Relaxed point defects in SrMg2N2 (P-3m1)

Each is one defect in a periodic cell, named by the atoms that it adds and removes. Nearby atoms may have rearranged, and its site needn't be the most stable one. Unless it was free, the lattice is the bulk crystal's, which may come from another functional.

N in place of one Mg atom (Mg23N25Sr12, charge +2, atomic moments summing to 0.6 μB), loosely relaxed in r2SCAN:
60
Lattice="7.2231 0 -6.3458 -3.6115 6.2554 -6.3458 3.6115 6.2554 6.3458" pbc="T T T"
Mg 3.602 4.152 -8.663
Mg 2.033 7.438 -8.656
Mg 5.18 7.426 -8.657
N 5.398 5.243 -8.162
N 1.823 5.263 -8.163
N 3.61 8.341 -7.674
Sr 0.116 6.246 -6.504
Sr 5.427 3.115 -6.426
Sr 3.63 6.227 -6.275
Sr 1.767 9.383 -6.275
Sr 5.435 9.414 -6.276
N -0.049 4.216 -4.577
N 7.221 2.091 -4.498
N 3.602 4.169 -4.546
N 5.45 7.222 -4.538
N 1.718 7.309 -4.54
N 7.229 10.421 -4.545
N 3.661 10.494 -4.54
N 5.962 1.365 -4.44
N 7.22 3.558 -4.446
N -2.348 7.619 -4.443
Mg 3.622 2.168 -3.962
Mg -1.88 5.175 -3.96
Mg 1.77 5.224 -3.999
Mg 3.61 8.343 -4.012
Mg 7.23 8.305 -3.999
Mg 5.367 5.151 -3.946
Mg -0.031 8.42 -3.946
Mg 5.493 11.45 -3.945
Mg 1.832 1.053 -2.377
Mg -0.02 4.19 -2.378
Mg 1.798 7.318 -2.373
Mg 5.4 7.284 -2.371
Mg 9.023 7.269 -2.378
Mg 3.629 10.421 -2.371
Mg 7.228 3.902 -2.31
Mg 3.598 4.188 -2.319
Mg 0.019 10.433 -2.318
N -0.001 2.086 -1.813
N 3.647 2.087 -1.818
N 1.783 5.214 -1.77
N 5.448 5.172 -1.816
N 9.009 5.181 -1.814
N -0.054 8.336 -1.817
N 3.608 8.342 -1.802
N 7.233 8.323 -1.769
N 1.815 11.488 -1.769
Sr 7.151 6.16 -0.164
Sr -0.052 6.364 -0.159
Sr 1.787 3.125 -0.079
Sr 3.576 6.25 0.003
Sr 1.815 9.414 -0.002
Sr 5.44 9.356 0
N 3.612 4.182 1.8
N 1.788 7.232 1.771
N 5.482 7.32 1.771
Mg 5.443 5.24 2.345
Mg 3.61 8.342 2.342
Mg 1.864 5.161 2.385
Sr 3.62 6.276 6.27

N in place of one Mg atom (Mg23N25Sr12, charge -2, atomic moments summing to 0.6 μB), loosely relaxed in r2SCAN:
60
Lattice="7.2231 0 -6.3458 -3.6115 6.2554 -6.3458 3.6115 6.2554 6.3458" pbc="T T T"
Sr 3.655 6.343 -12.519
Mg 5.248 7.404 -8.87
Mg 3.674 4.19 -8.689
Mg 2.036 7.411 -8.716
N 1.855 5.238 -8.185
N 5.447 5.223 -8.145
N 3.661 8.357 -7.791
Sr 0.08 6.297 -6.385
Sr 7.175 6.31 -6.413
Sr 5.449 9.416 -6.396
Sr 1.847 3.12 -6.341
Sr 3.671 6.264 -6.326
Sr 5.499 3.098 -6.186
N 5.09 0.824 -4.891
N 0.075 4.134 -4.554
N 3.625 4.13 -4.553
N 7.219 4.478 -4.622
N -1.507 7.177 -4.611
N 1.886 7.29 -4.53
N 5.411 7.356 -4.527
N 3.579 10.411 -4.523
N 7.249 10.457 -4.54
N 6.196 1.49 -4.349
Mg 3.521 2.021 -3.998
Mg -1.668 5.198 -3.978
Mg 1.827 5.213 -3.985
Mg 5.413 5.281 -3.964
Mg 0.105 8.314 -3.953
Mg 3.629 8.366 -4.019
Mg 7.229 8.35 -3.982
Mg 5.371 11.376 -3.978
Mg 7.218 3.921 -2.554
Mg 1.8 1.065 -2.274
Mg 0.064 4.146 -2.276
Mg 3.585 4.113 -2.324
Mg 1.859 7.3 -2.327
Mg 5.4 7.327 -2.343
Mg 9.046 7.35 -2.273
Mg 3.598 10.435 -2.327
Mg -0.013 10.478 -2.35
N 3.689 2.038 -1.865
N 1.821 5.231 -1.785
N 5.364 5.191 -1.808
N 9.021 5.22 -1.821
N 0.038 8.396 -1.792
N 3.624 8.366 -1.75
N 7.211 8.35 -1.79
N 1.823 11.492 -1.77
N 0.018 2.091 -1.74
Sr 7.16 6.119 -0.157
Sr 5.404 3.135 0.005
Sr 3.567 6.213 0.02
Sr 1.811 9.42 0.021
Sr 1.594 3.036 0.424
N 3.602 4.193 1.811
N 5.364 7.288 1.792
N 1.829 7.389 1.798
Mg 5.424 5.242 2.364
Mg 1.763 5.357 2.379
Mg 3.623 8.349 2.355

N in place of one Mg atom (Mg23N25Sr12, charge -4, atomic moments summing to 0.7 μB), relaxed in r2SCAN:
60
Lattice="7.2231 0 -6.3458 -3.6115 6.2554 -6.3458 3.6115 6.2554 6.3458" pbc="T T T"
Sr 3.617 6.404 -12.307
Mg 4.823 7.384 -9.195
Mg 2.003 7.385 -8.98
Mg 3.704 4.156 -8.704
N 1.877 5.17 -8.193
N 5.43 5.241 -8.211
N 3.588 8.331 -7.687
Sr 0.133 6.315 -6.467
Sr 7.108 6.369 -6.525
Sr 5.453 9.419 -6.523
Sr 3.654 6.237 -6.397
Sr 1.871 3.112 -6.34
Sr 5.54 3.009 -5.926
N 4.928 0.72 -4.752
N 7.203 4.661 -4.685
N -1.351 7.104 -4.682
N 0.125 4.108 -4.55
N 3.609 4.143 -4.534
N 1.914 7.286 -4.508
N 5.411 7.397 -4.534
N 3.55 10.371 -4.535
N 7.281 10.435 -4.539
N 6.9 1.871 -4.142
Mg 3.64 8.365 -4.096
Mg 3.463 1.953 -3.999
Mg -1.564 5.168 -3.992
Mg 1.808 5.239 -3.983
Mg 5.394 5.379 -3.972
Mg 7.234 8.332 -4.005
Mg 5.344 11.335 -4.016
Mg 0.116 8.286 -3.883
Mg 7.009 3.565 -2.874
Mg 3.553 4.115 -2.337
Mg 1.927 7.336 -2.316
Mg 5.384 7.357 -2.327
Mg 3.616 10.4 -2.334
Mg 0.057 10.558 -2.334
Mg 1.758 1.061 -2.219
Mg 0.066 4.14 -2.217
Mg 9.097 7.422 -2.226
N 3.644 2.055 -1.862
N 5.293 5.212 -1.828
N 1.8 5.267 -1.787
N 9.153 5.325 -1.758
N 7.214 8.321 -1.796
N 1.898 11.508 -1.793
N 0.034 2.132 -1.694
N 3.657 8.372 -1.724
N 0.181 8.495 -1.749
Sr 7.211 6.057 -0.253
Sr 5.366 3.114 -0.026
Sr 1.821 9.455 0.019
Sr 3.552 6.201 0.068
Sr 1.592 3.04 0.491
N 3.587 4.201 1.838
N 5.298 7.281 1.805
N 1.847 7.432 1.832
Mg 5.467 5.257 2.344
Mg 3.63 8.366 2.359
Mg 1.701 5.418 2.463

Sr in place of one N atom (Mg24N23Sr13, charge +1), loosely relaxed in r2SCAN:
60
Lattice="7.2231 0 -6.3458 -3.6115 6.2554 -6.3458 3.6115 6.2554 6.3458" pbc="T T T"
Mg 1.64 7.388 -8.72
Mg 3.536 4.186 -8.65
Sr 4.972 7.595 -8.265
N 5.483 5.176 -8.202
N 1.78 5.303 -8.099
Sr 5.307 3.149 -6.369
Sr -0.07 6.298 -6.327
Sr 3.43 6.18 -6.169
Sr 7.226 6.271 -6.233
Sr 5.457 9.597 -6.178
N 5.318 1.089 -4.644
N 7.171 4.235 -4.621
N 5.405 7.308 -4.582
N 3.568 4.177 -4.536
N -0.089 4.252 -4.464
N -1.802 7.315 -4.496
N 7.119 10.446 -4.488
N 3.588 10.55 -4.496
N 1.629 7.224 -4.439
Mg 7.065 2.174 -4.181
Mg 3.613 8.445 -4.16
Mg 3.508 2.124 -4.025
Mg 1.81 5.083 -3.993
Mg -2.009 5.167 -4.015
Mg 5.349 5.239 -4.011
Mg 7.184 8.364 -3.969
Mg -0.027 8.55 -4.018
Mg 5.372 11.572 -3.949
Mg -0.098 6.335 -2.964
Mg 7.101 4.279 -2.384
Mg 5.364 7.333 -2.373
Mg 1.747 1.053 -2.336
Mg -0.083 3.953 -2.308
Mg 3.573 4.192 -2.318
Mg 8.949 7.285 -2.332
Mg 2.016 7.411 -2.344
Mg -0.008 10.483 -2.303
Mg 3.585 10.475 -2.349
N 1.63 5.277 -1.875
N 0.124 8.311 -1.86
N -0.068 1.996 -1.779
N 3.493 2.126 -1.788
N 8.959 5.176 -1.789
N 5.324 5.273 -1.803
N 3.663 8.427 -1.778
N 7.164 8.363 -1.784
N 1.775 11.495 -1.752
Sr 1.768 3.146 -0.009
Sr 5.309 3.212 -0.008
Sr 3.59 6.259 0.048
Sr 7.148 6.278 0.021
Sr 10.774 6.291 -0.026
Sr 1.762 9.394 -0.011
Sr 5.356 9.376 -0.047
N 3.579 4.272 1.821
N 1.751 7.313 1.797
N 5.344 7.331 1.784
Mg 3.542 8.3 2.33
Mg 1.769 5.211 2.371
Mg 5.396 5.259 2.379

Sr in place of one N atom (Mg24N23Sr13, charge +3), loosely relaxed in r2SCAN:
60
Lattice="7.2231 0 -6.3458 -3.6115 6.2554 -6.3458 3.6115 6.2554 6.3458" pbc="T T T"
Mg 3.533 4.194 -8.684
Mg 1.587 7.372 -8.682
Sr 4.969 7.579 -8.454
N 5.494 5.179 -8.216
N 1.798 5.313 -8.113
Sr 5.282 3.174 -6.419
Sr -0.073 6.287 -6.311
Sr 7.214 6.262 -6.197
Sr 3.437 6.196 -6.148
Sr 5.434 9.575 -6.132
N 5.304 1.102 -4.571
N 3.567 4.198 -4.576
N 7.162 4.237 -4.557
N 5.352 7.341 -4.612
N -0.075 4.23 -4.476
N -1.829 7.319 -4.542
N 1.707 7.259 -4.471
N 7.122 10.443 -4.539
N 3.582 10.493 -4.543
Mg 6.992 2.215 -4.219
Mg 3.497 2.153 -4.014
Mg -1.972 5.141 -4.049
Mg 1.806 5.098 -4.012
Mg 5.327 5.246 -4.002
Mg 3.611 8.439 -4.028
Mg 7.202 8.365 -3.968
Mg 0.002 8.502 -4.041
Mg 5.378 11.58 -3.957
Mg -0.071 6.289 -2.835
Mg 7.112 4.352 -2.356
Mg 1.752 1.057 -2.328
Mg -0.068 3.919 -2.319
Mg 3.554 4.213 -2.326
Mg 5.379 7.336 -2.349
Mg 8.961 7.274 -2.333
Mg 2.019 7.398 -2.334
Mg -0.007 10.446 -2.321
Mg 3.588 10.492 -2.336
N 1.631 5.279 -1.882
N 0.103 8.269 -1.871
N 3.488 2.165 -1.766
N 8.986 5.163 -1.778
N 5.313 5.28 -1.787
N 3.662 8.431 -1.775
N 7.179 8.369 -1.786
N 1.772 11.484 -1.761
N -0.066 1.988 -1.744
Sr 1.754 3.15 -0.004
Sr 5.314 3.252 0.037
Sr 3.581 6.281 0.046
Sr 7.16 6.308 0.046
Sr 10.795 6.285 -0.041
Sr 1.778 9.386 -0.026
Sr 5.337 9.377 -0.036
N 3.583 4.234 1.776
N 1.752 7.299 1.798
N 5.351 7.328 1.781
Mg 3.544 8.281 2.33
Mg 1.794 5.205 2.371
Mg 5.386 5.26 2.377

Sr in place of one N atom (Mg24N23Sr13, charge +5), relaxed in r2SCAN:
60
Lattice="7.2231 0 -6.3458 -3.6115 6.2554 -6.3458 3.6115 6.2554 6.3458" pbc="T T T"
Mg 1.419 7.028 -8.753
Mg 5.743 6.958 -8.743
Mg 3.574 4.095 -8.646
N 1.805 5.133 -8.107
N 5.377 5.083 -8.086
Sr 5.38 3.078 -6.398
Sr 3.562 6.117 -6.232
Sr -0.038 6.186 -6.221
Sr 7.256 6.161 -6.232
Sr 5.588 9.283 -6.076
Sr 1.63 9.384 -6.098
N 3.566 4.172 -4.587
N 1.763 7.27 -4.551
N 7.206 10.344 -4.554
N 3.623 10.361 -4.587
N 5.395 0.993 -4.459
N -0.015 4.11 -4.532
N 7.236 4.09 -4.505
N -1.814 7.185 -4.459
N 5.492 7.212 -4.475
Mg 7.226 1.888 -4.37
Mg 3.577 2.166 -3.99
Mg -1.856 5.032 -4.006
Mg 5.324 5.095 -4.029
Mg 1.768 5.172 -3.951
Mg -0.048 8.323 -3.966
Mg 3.523 8.311 -3.99
Mg 7.334 8.361 -3.964
Mg 5.459 11.368 -3.993
Mg 7.238 6.12 -2.741
Mg 1.846 1.019 -2.312
Mg 0.011 4.124 -2.312
Mg 3.618 4.208 -2.305
Mg 1.773 7.245 -2.319
Mg 9.286 7.335 -2.305
Mg 5.222 7.401 -2.329
Mg 0.027 10.355 -2.312
Mg 3.591 10.384 -2.322
Sr 7.236 3.496 -2.121
N 3.663 2.123 -1.754
N 1.807 5.188 -1.75
N 8.998 5.234 -1.842
N 5.489 5.265 -1.847
N 7.25 8.14 -1.845
N 3.516 8.34 -1.761
N 1.804 11.436 -1.753
N 0.097 2.08 -1.689
N -0.082 8.3 -1.743
Sr 1.825 3.128 -0.078
Sr 0.027 12.347 -0.084
Sr 3.621 6.255 0.028
Sr 1.86 9.308 -0.015
Sr 5.377 9.352 0.048
Sr 7.237 6.238 0.186
N 3.671 4.106 1.823
N 5.445 7.285 1.826
N 1.799 7.18 1.898
Mg 1.949 5.082 2.323
Mg 5.417 5.22 2.414
Mg 3.681 8.324 2.354

Sr in place of one N atom (Mg24N23Sr13, charge +2, atomic moments summing to 0.4 μB), loosely relaxed in r2SCAN:
60
Lattice="7.2231 0 -6.3458 -3.6115 6.2554 -6.3458 3.6115 6.2554 6.3458" pbc="T T T"
Mg 3.532 4.188 -8.666
Mg 1.628 7.39 -8.706
Sr 4.981 7.572 -8.341
N 5.485 5.171 -8.216
N 1.789 5.311 -8.107
Sr 5.298 3.168 -6.387
Sr -0.072 6.286 -6.322
Sr 7.221 6.271 -6.235
Sr 3.425 6.186 -6.144
Sr 5.417 9.588 -6.139
N 5.312 1.093 -4.624
N 3.578 4.179 -4.55
N 7.171 4.239 -4.618
N 5.388 7.319 -4.582
N -0.082 4.248 -4.46
N -1.807 7.311 -4.506
N 7.112 10.442 -4.517
N 3.579 10.524 -4.513
N 1.644 7.218 -4.437
Mg 7.037 2.195 -4.187
Mg 3.603 8.43 -4.092
Mg 3.506 2.132 -4.019
Mg -2.002 5.147 -4.031
Mg 1.819 5.069 -3.989
Mg 5.348 5.247 -4.014
Mg 7.191 8.362 -3.971
Mg -0.015 8.54 -4.026
Mg 5.371 11.581 -3.953
Mg -0.081 6.313 -2.971
Mg 7.109 4.309 -2.386
Mg 5.371 7.335 -2.363
Mg 1.751 1.056 -2.33
Mg -0.077 3.945 -2.3
Mg 3.582 4.198 -2.321
Mg 8.956 7.288 -2.333
Mg 2.011 7.396 -2.332
Mg -0.018 10.468 -2.311
Mg 3.583 10.482 -2.344
N 1.639 5.271 -1.872
N 0.113 8.295 -1.867
N -0.062 1.995 -1.753
N 3.495 2.144 -1.771
N 8.969 5.18 -1.787
N 5.326 5.279 -1.791
N 3.658 8.428 -1.768
N 7.17 8.37 -1.78
N 1.766 11.489 -1.754
Sr 1.764 3.158 -0.008
Sr 5.334 3.229 0.016
Sr 3.59 6.266 0.047
Sr 7.153 6.297 0.025
Sr 10.778 6.291 -0.033
Sr 1.763 9.395 -0.023
Sr 5.344 9.376 -0.043
N 3.577 4.258 1.793
N 1.755 7.315 1.794
N 5.345 7.332 1.782
Mg 3.544 8.301 2.334
Mg 1.777 5.22 2.359
Mg 5.386 5.259 2.376

Sr in place of one N atom (Mg24N23Sr13, charge +4, atomic moments summing to 0.3 μB), relaxed in r2SCAN:
60
Lattice="7.2231 0 -6.3458 -3.6115 6.2554 -6.3458 3.6115 6.2554 6.3458" pbc="T T T"
Mg 5.596 7.022 -8.701
Mg 1.567 7.074 -8.717
Mg 3.587 4.098 -8.648
N 1.801 5.112 -8.11
N 5.395 5.074 -8.091
Sr 5.391 3.081 -6.378
Sr 3.563 6.111 -6.27
Sr 7.241 6.171 -6.262
Sr -0.029 6.182 -6.247
Sr 1.633 9.345 -6.104
Sr 5.571 9.268 -6.095
N 3.566 4.14 -4.566
N 3.616 10.356 -4.587
N 7.216 10.361 -4.552
N 5.394 0.977 -4.489
N -0.002 4.105 -4.541
N 7.227 4.112 -4.523
N -1.811 7.184 -4.489
N 5.501 7.22 -4.459
N 1.762 7.253 -4.537
Mg 7.223 1.876 -4.307
Mg 3.599 2.121 -3.973
Mg -1.83 5.056 -3.999
Mg 5.3 5.111 -4.028
Mg 1.779 5.168 -3.95
Mg -0.06 8.29 -3.951
Mg 3.523 8.3 -3.994
Mg 7.331 8.381 -3.975
Mg 5.445 11.371 -3.984
Mg 7.232 6.149 -2.779
Mg 1.854 1.005 -2.312
Mg 0.016 4.124 -2.313
Mg 3.611 4.181 -2.302
Mg 1.761 7.242 -2.316
Mg 9.285 7.347 -2.305
Mg 5.224 7.417 -2.32
Mg 0.02 10.351 -2.312
Mg 3.594 10.38 -2.325
Sr 7.224 3.569 -2.104
N 7.254 8.15 -1.852
N 3.672 2.094 -1.756
N 5.463 5.301 -1.849
N 9.007 5.269 -1.844
N 3.51 8.339 -1.757
N 1.802 11.425 -1.757
N 0.106 2.078 -1.706
N 1.811 5.182 -1.742
N -0.086 8.293 -1.746
Sr 1.821 3.099 -0.062
Sr 0.034 12.357 -0.067
Sr 3.63 6.244 0.012
Sr 1.854 9.314 -0.016
Sr 5.399 9.349 0.061
Sr 7.223 6.244 0.179
N 3.657 4.089 1.826
N 5.443 7.266 1.824
N 1.795 7.191 1.891
Mg 1.948 5.092 2.322
Mg 5.41 5.197 2.405
Mg 3.688 8.319 2.35

Mg in place of one N atom (Mg25N23Sr12, charge +1, atomic moments summing to 0.7 μB), relaxed in r2SCAN:
60
Lattice="7.2231 0 -6.3458 -3.6115 6.2554 -6.3458 3.6115 6.2554 6.3458" pbc="T T T"
Mg 5.743 7.028 -8.785
Mg 1.5 7.144 -8.8
Mg 3.61 4.152 -8.69
N 5.447 5.092 -8.151
N 1.793 5.185 -8.138
Mg 3.716 8.413 -7.866
Sr 5.404 3.103 -6.393
Sr -0.005 6.249 -6.298
Sr 7.208 6.266 -6.289
Sr 3.561 6.047 -6.233
Sr 5.626 9.462 -6.202
N 5.376 1.029 -4.585
N -0.003 4.141 -4.572
N 7.225 4.22 -4.586
N -1.779 7.257 -4.582
N 1.781 7.285 -4.565
N 3.582 4.176 -4.544
N 5.449 7.294 -4.528
N 7.224 10.394 -4.532
N 3.607 10.468 -4.521
Mg 7.215 2.086 -4.141
Mg 3.612 8.352 -4.122
Mg 3.55 2.147 -4.047
Mg -1.827 5.094 -4.047
Mg 1.758 5.193 -3.974
Mg 5.348 5.231 -4.016
Mg 7.259 8.304 -3.957
Mg 0.003 8.378 -4.015
Mg 5.439 11.429 -4.006
Mg 7.202 4.602 -2.435
Mg 1.838 7.302 -2.378
Mg 5.384 7.342 -2.367
Mg 0.009 10.428 -2.351
Mg 3.593 10.404 -2.364
Mg 1.799 1.05 -2.337
Mg 0.007 4.129 -2.341
Mg 3.603 4.188 -2.35
Mg 9.049 7.304 -2.334
N 0.014 2.067 -1.765
N 3.571 2.106 -1.793
N 1.793 5.209 -1.79
N 5.346 5.297 -1.805
N 9.077 5.252 -1.808
N 0.034 8.344 -1.82
N 7.225 8.335 -1.774
N 3.596 8.358 -1.775
N 1.805 11.476 -1.772
Sr 1.791 3.155 -0.042
Sr 3.601 6.292 -0.043
Sr 1.84 9.349 -0.037
Sr 5.385 9.357 -0.029
Sr 5.251 3.254 0.123
Sr 7.217 6.241 0.061
N 3.626 4.188 1.803
N 1.821 7.302 1.787
N 5.409 7.308 1.787
Mg 1.886 5.236 2.304
Mg 3.614 8.326 2.34
Mg 5.422 5.257 2.384
Sr 3.629 6.256 6.305

Mg in place of one N atom (Mg25N23Sr12, charge +3), loosely relaxed in r2SCAN:
60
Lattice="7.2231 0 -6.3458 -3.6115 6.2554 -6.3458 3.6115 6.2554 6.3458" pbc="T T T"
Mg 1.649 7.288 -8.692
Mg 3.529 4.199 -8.638
Mg 5.134 7.464 -8.606
N 5.423 5.322 -8.193
N 1.768 5.265 -8.081
Sr 5.314 3.138 -6.302
Sr -0.054 6.293 -6.31
Sr 7.159 6.305 -6.266
Sr 3.528 6.211 -6.19
Sr 5.425 9.475 -6.192
N 5.36 1.084 -4.528
N 3.597 4.183 -4.541
N 7.186 4.201 -4.536
N 5.353 7.324 -4.534
N 7.107 10.426 -4.54
N 3.558 10.455 -4.535
N -0.096 4.303 -4.422
N -1.806 7.301 -4.426
N 1.656 7.272 -4.435
Mg 7.14 2.136 -4.129
Mg 3.533 2.123 -3.979
Mg 1.851 5.1 -3.964
Mg -2.05 5.188 -4.005
Mg 5.376 5.239 -3.97
Mg 3.6 8.402 -3.976
Mg -0.089 8.551 -4.002
Mg 5.359 11.512 -3.964
Mg 7.182 8.365 -3.943
Mg -0.087 6.307 -3.019
Mg 7.199 4.317 -2.354
Mg 1.766 1.059 -2.307
Mg -0.131 3.994 -2.282
Mg 3.61 4.197 -2.303
Mg 5.379 7.321 -2.314
Mg 8.965 7.319 -2.313
Mg 1.932 7.417 -2.291
Mg -0.048 10.46 -2.293
Mg 3.563 10.475 -2.306
N -0.074 8.261 -1.853
N 5.375 5.234 -1.753
N 8.993 5.225 -1.754
N 1.624 5.288 -1.838
N -0.05 2.043 -1.717
N 3.556 2.142 -1.74
N 3.617 8.408 -1.731
N 7.178 8.38 -1.742
N 1.75 11.479 -1.738
Sr 1.75 3.206 -0.025
Sr 10.765 6.286 -0.049
Sr 5.353 9.377 -0.02
Sr 5.339 3.217 0.087
Sr 3.579 6.291 0.068
Sr 7.167 6.282 0.053
Sr 1.778 9.415 0.059
N 3.578 4.255 1.777
N 1.761 7.341 1.812
N 5.359 7.343 1.819
Mg 1.787 5.258 2.355
Mg 5.375 5.264 2.397
Mg 3.564 8.331 2.373

Mg in place of one N atom (Mg25N23Sr12, charge +5), relaxed in r2SCAN:
60
Lattice="7.2231 0 -6.3458 -3.6115 6.2554 -6.3458 3.6115 6.2554 6.3458" pbc="T T T"
Mg 1.29 7.028 -8.768
Mg 3.523 4.129 -8.656
Mg 5.844 6.926 -8.709
N 5.355 5.101 -8.081
N 1.75 5.167 -8.109
Sr 5.32 3.119 -6.397
Sr 3.543 6.148 -6.27
Sr -0.069 6.192 -6.262
Sr 7.239 6.154 -6.156
Sr 5.484 9.374 -6.235
N 3.539 4.184 -4.57
N 1.845 7.234 -4.597
N 5.408 7.248 -4.573
N 3.572 10.385 -4.593
N 7.154 10.378 -4.579
N 5.252 0.977 -4.482
N -0.077 4.176 -4.523
N 7.321 4.037 -4.322
N -1.904 7.439 -4.302
Mg 6.953 1.952 -4.122
Mg 3.484 2.181 -4.007
Mg -1.927 5.07 -3.986
Mg 1.733 5.182 -3.974
Mg 5.243 5.196 -3.978
Mg 0.242 8.283 -4.032
Mg 3.587 8.306 -4.009
Mg 7.198 8.318 -3.965
Mg 5.393 11.368 -4.013
Mg 7.178 4.802 -2.412
Mg 1.758 1.033 -2.328
Mg -0.041 4.138 -2.317
Mg 3.535 4.182 -2.312
Mg 1.838 7.237 -2.294
Mg 5.383 7.326 -2.341
Mg 8.998 7.382 -2.304
Mg 0.21 10.431 -2.257
Mg 3.569 10.364 -2.33
N 9.11 5.085 -1.87
N -0.078 8.381 -1.856
N 5.332 5.239 -1.763
N 3.573 8.312 -1.774
N 7.189 8.306 -1.757
N -0.037 2.059 -1.716
N 3.541 2.115 -1.744
N 1.74 5.202 -1.738
N 1.853 11.496 -1.741
Sr 1.761 3.121 -0.073
Sr 10.793 6.212 -0.057
Sr 3.636 6.302 -0.057
Sr 5.335 3.196 0.025
Sr 5.338 9.373 0.004
Sr 1.826 9.326 0.063
Sr 7.173 6.301 0.153
N 5.37 7.289 1.811
N 1.792 7.361 1.807
N 3.565 4.076 1.895
Mg 5.433 5.23 2.364
Mg 2.092 5.466 2.35
Mg 3.601 8.349 2.374
Mg 1.812 3.143 3.007

Mg in place of one N atom (Mg25N23Sr12, charge -1, atomic moments summing to 0.7 μB), loosely relaxed in r2SCAN:
60
Lattice="7.2231 0 -6.3458 -3.6115 6.2554 -6.3458 3.6115 6.2554 6.3458" pbc="T T T"
Mg 3.627 4.146 -8.681
Mg 1.523 7.14 -8.741
Mg 5.696 7.124 -8.746
N 1.777 5.109 -8.138
N 5.461 5.119 -8.149
Mg 3.619 8.349 -7.704
Sr 5.418 3.1 -6.336
Sr 3.575 6.006 -6.278
Sr 0.035 6.258 -6.299
Sr 7.197 6.291 -6.301
Sr 5.677 9.504 -6.297
N 5.377 1.018 -4.596
N 7.221 4.222 -4.586
N -1.756 7.27 -4.594
N 0.008 4.146 -4.546
N 3.591 4.156 -4.51
N 1.766 7.26 -4.504
N 5.483 7.28 -4.485
N 7.246 10.414 -4.501
N 3.599 10.498 -4.472
Mg 3.623 8.359 -4.334
Mg 3.546 2.114 -4.019
Mg 7.227 2.081 -4.034
Mg -1.804 5.14 -4.017
Mg 1.765 5.207 -3.957
Mg 5.37 5.231 -3.984
Mg 0.036 8.375 -3.987
Mg 5.427 11.412 -3.979
Mg 7.242 8.311 -3.949
Mg 7.23 4.503 -2.393
Mg 1.888 7.326 -2.368
Mg 5.354 7.35 -2.361
Mg 3.594 10.348 -2.356
Mg 1.774 1.04 -2.319
Mg 0.012 4.141 -2.319
Mg 3.583 4.174 -2.345
Mg 9.045 7.323 -2.316
Mg 0.026 10.452 -2.344
N -0.001 2.082 -1.758
N 3.504 2.095 -1.807
N 1.801 5.211 -1.766
N 5.342 5.283 -1.804
N 9.095 5.293 -1.804
N 7.223 8.336 -1.76
N 0.099 8.363 -1.805
N 1.813 11.476 -1.754
N 3.609 8.341 -1.669
Sr 0.014 0.015 0.008
Sr 1.783 3.141 -0.002
Sr 3.598 6.279 -0.016
Sr 1.84 9.372 -0.006
Sr 5.406 9.361 -0.023
Sr 5.196 3.263 0.057
Sr 7.212 6.21 0.056
N 3.615 4.2 1.84
N 1.818 7.319 1.8
N 5.394 7.294 1.803
Mg 1.866 5.25 2.328
Mg 3.614 8.335 2.349
Mg 5.436 5.246 2.395

Mg in place of one N atom (Mg25N23Sr12, charge -3), loosely relaxed in r2SCAN:
60
Lattice="7.2231 0 -6.3458 -3.6115 6.2554 -6.3458 3.6115 6.2554 6.3458" pbc="T T T"
Sr 3.623 6.274 -12.667
Mg 3.643 4.135 -8.694
Mg 5.681 7.146 -8.694
Mg 1.549 7.15 -8.697
N 1.768 5.052 -8.155
N 5.486 5.071 -8.18
Mg 3.622 8.345 -7.667
Sr 5.428 3.105 -6.318
Sr 3.569 5.979 -6.34
Sr 0.077 6.282 -6.302
Sr 7.152 6.323 -6.31
Sr 5.663 9.509 -6.341
N 5.381 0.999 -4.605
N 0.028 4.149 -4.551
N 7.204 4.238 -4.602
N -1.744 7.277 -4.614
N 3.603 4.13 -4.501
N 1.769 7.25 -4.471
N 5.485 7.288 -4.451
N 7.257 10.425 -4.506
N 3.593 10.485 -4.455
Mg 3.619 8.34 -4.423
Mg 3.552 2.083 -4.014
Mg 7.236 2.088 -3.981
Mg -1.782 5.16 -4.01
Mg 1.787 5.211 -3.963
Mg 5.365 5.242 -3.973
Mg 7.227 8.32 -3.956
Mg 0.046 8.378 -3.977
Mg 5.421 11.407 -3.967
Mg 3.579 4.166 -2.351
Mg 7.222 4.471 -2.35
Mg 1.911 7.333 -2.362
Mg 5.332 7.367 -2.351
Mg 3.588 10.316 -2.352
Mg 1.757 1.029 -2.316
Mg 0.03 4.133 -2.322
Mg 9.045 7.353 -2.32
Mg 0.021 10.469 -2.346
N -0.002 2.086 -1.772
N 3.453 2.097 -1.83
N 1.806 5.21 -1.768
N 5.3 5.322 -1.818
N 9.118 5.352 -1.822
N 7.222 8.34 -1.763
N 0.159 8.385 -1.821
N 1.818 11.474 -1.757
N 3.608 8.336 -1.608
Sr 1.793 3.132 0
Sr 5.184 3.261 0.016
Sr 7.201 6.165 0.032
Sr 3.595 6.264 -0.015
Sr 1.825 9.384 0
Sr 5.422 9.361 -0.021
N 1.806 7.34 1.801
N 5.385 7.278 1.811
N 3.597 4.216 1.851
Mg 1.837 5.266 2.337
Mg 3.614 8.337 2.336
Mg 5.433 5.231 2.389
